Relaxed structures from a DFT study of an O vacancy near the interface of amorphous ZrO2 on amorphous Al2O3

They can include metastable forms and reference structures, such as a clean host or a free molecule. Learned potentials proposed many of the starting structures, and made any amorphous part.

A periodic cell (Al104O315Zr80), relaxed in HSE06:
499
Lattice="11 11 0 -11 11 0 0 0 23.5601" pbc="T T T"
O 6.532 13.722 0.001
O 0.661 4.462 0.072
Al 3.285 7.086 0.069
Al 3.298 18.114 0.08
O -1.518 3.146 0.171
Zr 0.005 6.476 0.212
O 0.707 15.486 0.155
Zr 0.03 17.532 0.176
Zr 1.079 9.398 0.378
Zr -6.394 13.22 0.435
Zr 1.094 20.45 0.375
O 3.727 5.356 0.544
O -3.878 7.231 0.513
O 7.111 7.222 0.502
Zr 4.626 13.226 0.451
O -1.396 14.062 0.511
O -8.726 11.15 0.585
O 2.274 11.095 0.596
O 3.746 16.391 0.555
Zr -2.892 12.796 0.81
Zr 8.132 12.803 0.893
Zr -2.929 8.851 1.05
Zr 8.048 8.872 1.04
Zr -6.533 9.961 1.039
Zr 4.456 9.96 1.029
O -0.883 8.261 1.09
O -0.905 19.252 1.063
O 1.684 7.504 1.266
O 1.651 18.55 1.269
O -6.639 7.75 1.433
O 4.362 7.707 1.426
O -2.451 10.939 1.421
O 8.525 10.9 1.45
O -3.575 4.966 1.635
O -3.576 15.951 1.577
O 0.8 1.938 1.659
O 6.281 9.723 1.72
O -4.693 9.762 1.704
O 0.846 12.902 1.687
Zr -5.666 5.729 1.926
Zr 5.335 5.739 1.896
Zr -0.543 3.45 1.978
O -6.633 12.039 2.004
O 4.308 12.04 2.006
O -6.014 14.642 2.031
O -0.901 5.828 2.114
O 4.959 14.651 2.051
O -0.796 16.813 2.107
Zr 0.008 14.768 2.162
O 0.803 9.705 2.416
O 0.736 20.808 2.371
O -4.032 12.64 2.629
O 3.347 9.827 2.707
O -7.7 9.855 2.685
Zr -8.956 11.562 2.748
O 6.887 12.578 2.672
Zr 2.064 11.524 2.77
Zr -0.346 7.949 3.099
O -2.52 8.929 3.117
O 8.485 8.89 3.113
O 1.586 15.304 3.098
Zr -0.36 19.042 3.075
Zr 2.934 7.881 3.157
Zr 2.967 18.899 3.219
O 3.864 6.057 3.342
Zr 7.393 10.736 3.332
Zr -3.595 10.755 3.317
Zr -2.687 16.329 3.35
O -4.38 6.705 3.398
O 3.908 17.113 3.381
O -4.352 17.633 3.392
Zr -2.734 5.358 3.466
O -1.514 14.547 3.55
Zr -5.847 13.386 3.622
Zr 5.121 13.367 3.64
O -1.525 3.697 3.823
O 1.28 6.921 3.868
O 1.256 18.048 3.892
O 3.24 12.561 4.126
O -7.773 12.67 4.065
O 6.891 14.941 4.248
O -3.987 14.953 4.239
O -2.049 11.63 4.321
O -1.628 6.969 4.441
O 8.91 11.627 4.373
O -1.6 17.926 4.392
O 6.119 9.625 4.504
O -4.88 9.674 4.496
O -10.06 11.742 4.45
O 0.936 11.684 4.471
Zr 2.629 15.99 4.62
O 4.352 14.909 4.733
O -6.519 14.957 4.75
Zr 7.458 7.933 4.899
Zr -3.564 7.962 4.892
O -0.052 19.962 4.941
Zr 2.922 5.265 4.994
O -0.02 8.918 4.967
Zr -2.653 13.479 5.024
Zr 8.289 13.499 5.049
O 3.507 8.3 5.064
O -7.519 8.418 5.091
O -4.625 12.614 5.246
O 6.312 12.6 5.294
O 1.818 3.592 5.533
Zr -0.609 10.772 5.564
Zr 10.391 10.803 5.559
O -3.51 5.998 5.735
O 1.779 14.398 5.666
O 8.595 9.422 5.784
O -2.399 9.453 5.781
O -3.482 17.028 5.8
Zr -8.719 12.481 5.925
Zr 2.273 12.392 5.966
Zr -5.035 15.663 6.028
Zr 5.796 15.746 6.001
Zr 4.734 9.424 6.137
Zr -6.26 9.486 6.141
Zr -0.113 18.155 6.088
Zr -0.196 7.221 6.188
O 1.587 16.942 6.176
O -0.954 1.961 6.283
O -0.818 5.245 6.348
O 1.557 6.077 6.321
O 4.06 11.379 6.315
O -6.927 11.457 6.26
O -0.992 12.941 6.286
O -0.792 16.174 6.312
O 4.093 5.862 6.524
O 4.144 16.929 6.467
O -4.551 8.356 6.649
O -3.248 3.485 6.732
O 6.445 8.338 6.661
O -3.255 14.499 6.704
O -9.729 10.924 6.776
O 1.231 10.862 6.802
Zr 0.713 4.173 7.195
O -6.141 14.282 7.23
O 4.844 14.291 7.228
Zr 0.744 15.135 7.238
Zr -5.3 12.427 7.431
Zr 5.702 12.425 7.411
O 1.106 19.125 7.438
Zr -2.529 5.248 7.561
O 1.028 8.158 7.578
Zr -3.223 9.713 7.603
Zr 7.772 9.718 7.592
O -1.117 10.511 7.632
O 9.919 10.496 7.619
O -3.256 11.821 7.622
O 7.76 11.812 7.59
Zr -2.461 16.273 7.583
O -1.64 7.316 7.733
Zr 2.874 17.914 7.684
O -1.54 18.25 7.721
O 1.649 2.407 7.827
Zr 2.745 6.982 7.898
O -7.256 8.767 7.949
O -5.222 10.386 7.913
O 5.784 10.379 7.927
O 1.577 13.328 7.931
O -4.585 5.301 7.984
O 3.736 8.763 7.97
O -4.543 16.268 8.014
Zr -1.469 1.632 8.228
Zr -1.49 12.633 8.257
O -0.98 3.74 8.428
O -0.988 14.746 8.44
Zr 0.756 20.901 8.447
Zr 0.695 9.958 8.53
O 1.496 5.403 8.613
O 1.559 16.466 8.551
O -7.038 12.01 8.876
O 3.98 12.021 8.924
Zr -5.895 15.225 9.046
Zr 5.103 15.235 9.046
O -4.852 13.413 9.233
O 6.164 13.425 9.216
O 4.094 17.079 9.445
O 0.055 0.82 9.487
O 4.112 6.041 9.468
O -2.646 9.271 9.493
O 8.357 9.251 9.472
Zr -6.693 10.061 9.538
Zr 4.309 10.069 9.546
O -0.021 11.781 9.545
O -2.405 5.579 9.588
O -2.387 16.594 9.608
O 3.215 3.644 9.816
O -8.806 10.434 9.815
O 2.185 10.451 9.848
Zr -8.749 12.79 9.753
Zr 2.268 12.819 9.803
O 3.22 14.668 9.796
Zr -1.538 7.445 9.94
Zr -1.507 18.456 9.931
O 0.06 19.754 10.037
O -2.049 2.176 10.116
O 0.035 8.746 10.098
O -2.067 13.203 10.137
O 2.287 7.396 10.153
O -5.233 8.527 10.166
O 5.775 8.526 10.164
O 2.289 18.426 10.297
Zr 2.137 5.309 10.524
Zr 2.136 16.362 10.496
Zr -1.388 4.056 10.616
Zr -1.381 15.068 10.636
O 0.818 3.727 10.655
O -5.161 10.975 10.673
O 5.825 10.959 10.708
O 0.831 14.753 10.659
O -0.36 6.078 11.098
Zr -6.522 7.296 11.091
Zr 4.514 7.276 11.08
Zr -5.389 12.903 11.12
Zr 5.621 12.904 11.099
O -5.391 15.051 11.086
O 5.61 15.054 11.072
O -0.333 17.096 11.106
Zr -3.726 9.632 11.198
Zr 7.291 9.627 11.193
Zr -0.788 0.867 11.442
O 3.645 9.083 11.435
O -7.302 12.586 11.432
O -7.329 9.136 11.451
Zr -0.806 11.88 11.488
O 3.713 12.63 11.473
O -2.551 7.873 11.606
Zr 1.549 8.959 11.574
O -2.529 18.879 11.606
Zr 1.567 19.966 11.568
O 1.294 1.449 11.742
O 1.3 12.468 11.758
O -2.763 11.338 11.937
O 8.25 11.33 11.911
O -2.741 4.47 12.139
O 3.245 5.982 12.195
O -4.822 6.58 12.195
O 6.195 6.576 12.192
O -2.732 15.477 12.154
O 3.258 16.936 12.201
O -0.823 2.731 12.256
Al -4.46 4.849 12.271
O -0.02 10.139 12.307
O -0.81 13.752 12.271
Al -4.45 15.843 12.28
O -0.036 21.128 12.283
Al 0.881 3.171 12.37
Al 0.895 14.198 12.381
Al -0.219 6.284 12.867
Al -8.261 12.223 12.901
Al 2.744 12.238 12.927
O -4.525 13.108 12.936
O 6.482 13.099 12.918
Al -0.206 17.299 12.881
O 1.138 7.471 12.996
O 1.15 18.479 13.023
Al -3.445 7.361 13.123
Al -3.427 18.363 13.122
O 0.706 4.795 13.197
O -4.041 9.114 13.162
O 6.965 9.109 13.157
O 0.697 15.804 13.226
O -8.883 10.479 13.393
O 2.125 10.485 13.407
O 2.22 2.898 13.537
Al -2.886 12.347 13.522
Al 8.122 12.341 13.496
O 2.216 13.907 13.564
O -1.881 6.326 13.68
O -1.876 17.333 13.692
Al 2.766 6.612 13.818
O -6.753 11.656 13.819
O 4.246 11.66 13.843
O 9.827 11.755 13.84
Al 2.762 17.597 13.813
O -1.169 11.764 13.85
O -4.372 4.644 14.031
O -4.364 15.65 14.041
Al -2.587 4.563 14.123
O -7.433 8.197 14.135
Al -10.679 10.683 14.054
Al 0.333 10.691 14.075
Al -2.578 15.57 14.14
O 3.553 8.207 14.158
O -2.353 2.829 14.44
Al -7.417 10.022 14.42
Al 3.586 10.03 14.442
Al -5.375 12.537 14.409
Al 5.638 12.539 14.401
O -2.35 13.834 14.453
O 4.397 5.89 14.654
O -3.969 11.469 14.713
O 7.041 11.466 14.698
O 4.396 16.884 14.66
Al 1.526 4.079 14.836
Al -4.14 9.697 14.837
Al 6.863 9.697 14.832
O -4.213 7.342 14.9
O 6.79 7.336 14.902
Al 1.528 15.079 14.861
O 0.848 1.197 15.076
Al -0.786 2.121 15.083
O 0.852 12.198 15.099
Al -0.78 13.128 15.096
O 1.957 5.826 15.244
Al -6.083 7.55 15.186
Al 4.921 7.559 15.191
Al -5.582 15.642 15.299
Al 5.416 15.634 15.298
O 1.964 16.821 15.258
O -5.813 9.506 15.43
O 5.193 9.504 15.43
O -0.182 9.646 15.405
O -0.182 20.64 15.39
O -0.176 3.836 15.466
O -5.775 13.846 15.54
O 5.236 13.84 15.541
O -0.172 14.834 15.494
O -2.767 9.187 15.826
O 8.233 9.179 15.823
O -2.579 5.221 15.949
O -7.949 10.779 15.941
O 3.049 10.777 15.966
O -2.569 16.213 15.971
Al -2.796 7.318 16.085
Al -2.791 18.312 16.086
O 2.381 3.178 16.161
Al -8.815 12.322 16.212
Al 2.186 12.324 16.241
O 2.385 14.176 16.188
O -1.023 7.087 16.381
O -1.017 18.08 16.386
Al -1.677 10.422 16.55
Al 9.322 10.417 16.539
O -1.383 12.222 16.496
O 9.616 12.217 16.489
Al -0.777 5.184 16.592
Al -0.766 16.184 16.62
Al 0.052 8.46 16.695
Al 0.059 19.456 16.679
O -6.662 7.379 16.849
O 4.347 7.376 16.853
Al 2.23 6.235 16.99
Al 2.241 17.229 17
Al -6.646 10.297 17.15
O -5.149 15.894 17.055
O 5.847 15.889 17.053
Al 4.346 10.306 17.181
Al -5.509 13.427 17.306
Al 5.494 13.428 17.314
O 1.621 18.902 17.34
O 1.618 7.907 17.35
O -5.732 11.756 17.383
O 5.27 11.757 17.398
Al -3.365 4.657 17.486
O 0.692 5.49 17.527
O 7.239 13.848 17.526
O -3.766 13.852 17.522
Al -3.364 15.659 17.506
O 0.702 16.487 17.553
O -3.641 7.169 17.67
Al 8.494 12.647 17.747
Al -2.512 12.655 17.745
O -3.635 18.151 17.676
O -0.646 9.706 17.824
O -2.985 10.975 17.81
O 8.019 10.966 17.809
O -0.649 20.693 17.807
O -8.531 12.524 17.917
O 2.464 12.525 17.949
Al 2.527 3.366 17.952
Al -5.38 7.634 18.001
Al 5.628 7.635 18.005
Al 2.531 14.368 17.981
O -1.454 4.358 18.072
O 3.174 5.17 18.054
O -1.436 15.36 18.113
O 3.181 16.169 18.074
O -5.444 9.363 18.186
O 5.556 9.362 18.196
O -8.011 10.039 18.375
O 2.977 10.05 18.405
Al 4.883 4.984 18.618
O -6.609 14.167 18.565
O 4.397 14.163 18.581
Al 4.894 15.981 18.636
Al 2.123 8.64 18.894
Al -4.095 10.222 18.906
Al 6.913 10.218 18.914
Al 2.133 19.635 18.878
O 1.147 3.527 19.116
Al 0.126 5.037 19.201
O -3.411 5.116 19.225
O 1.153 14.527 19.15
Al 0.132 16.026 19.232
O -1.893 2.043 19.319
O -1.911 13.049 19.322
O -3.403 16.102 19.251
O -5.701 6.589 19.354
O 5.304 6.58 19.354
Al -0.315 10.364 19.44
Al -8.314 11.471 19.417
Al -0.319 21.352 19.42
Al -2.995 6.947 19.451
Al 2.673 11.486 19.456
Al -2.996 17.933 19.462
Al -2.239 3.82 19.74
O -1.267 6.852 19.667
O -3.328 8.842 19.703
O 7.661 8.815 19.705
O -10.137 11.591 19.716
O -1.268 17.816 19.681
O 0.85 11.616 19.766
Al -2.212 14.822 19.779
O 0.666 19.953 19.831
O 0.664 8.964 19.858
O 1.112 6.215 20.168
O 3.031 7.899 20.182
O 1.116 17.206 20.188
O 3.026 18.899 20.18
Al 1.009 2.262 20.34
O -4.327 11.411 20.276
O 6.68 11.399 20.281
O -8.242 12.97 20.425
Al 0.995 13.292 20.407
O -5.684 15.423 20.439
O 2.747 12.986 20.471
O 5.308 15.439 20.453
Al 0.001 7.524 20.638
O -1.564 10.792 20.584
O 9.436 10.772 20.562
Al -7.042 14.202 20.569
Al 3.97 14.206 20.596
Al 0.006 18.524 20.613
O -0.788 4.256 20.663
O -7.271 10.604 20.747
Al -2.768 12.269 20.718
Al 8.237 12.278 20.731
O -0.764 15.2 20.745
O 3.733 10.613 20.77
Al 2.675 6.282 21.015
O 7.777 14.031 21.015
Al 2.683 17.285 21.024
O -3.196 14.028 21.061
Al -5.29 6.068 21.178
Al 5.7 6.063 21.169
O -3.758 6.957 21.152
O -3.75 17.937 21.179
O 2.956 4.494 21.34
Al -3.767 8.683 21.405
Al 7.232 8.675 21.411
Al -7.051 8.857 21.389
Al 3.946 8.859 21.395
Al -5.758 11.265 21.442
O 2.961 15.502 21.367
Al 5.256 11.271 21.456
O -5.965 13.213 21.6
O 5.054 13.216 21.615
O 5.646 9.343 21.71
O -5.353 9.354 21.701
Al -4.656 14.444 21.846
O -6.691 6.94 21.944
O 4.306 6.923 21.939
Al 6.372 14.443 21.894
O 0.464 2.392 22.027
O 0.436 13.38 22.114
Al -1.505 10.629 22.333
Al 9.487 10.64 22.315
O 0.065 19.031 22.32
Al -0.632 3.882 22.407
O 0.085 8.031 22.351
O -2.578 12.003 22.498
O 8.438 12.006 22.491
O -4.607 5.071 22.59
O -2.613 9.281 22.602
O 8.394 9.272 22.594
Al -0.668 14.828 22.556
O -4.638 16.049 22.585
O 1.935 6.311 22.666
O 1.942 17.325 22.682
O -1.601 5.585 22.899
O -1.595 16.477 22.951
Al 2.438 4.513 23.108
O -7.9 8.918 23.055
O 3.101 8.894 23.058
O 0.021 10.921 23.109
Al 2.48 15.519 23.133
O 0.03 21.938 23.074
O -5.963 11.337 23.22
O 5.052 11.336 23.233
Al 1.238 1.533 23.464
O 2.733 2.745 23.453
Al 1.25 12.497 23.514
O -4.461 13.68 23.517
O 2.745 13.748 23.463
Al -3.27 16.679 23.506
Al -3.251 5.67 23.554
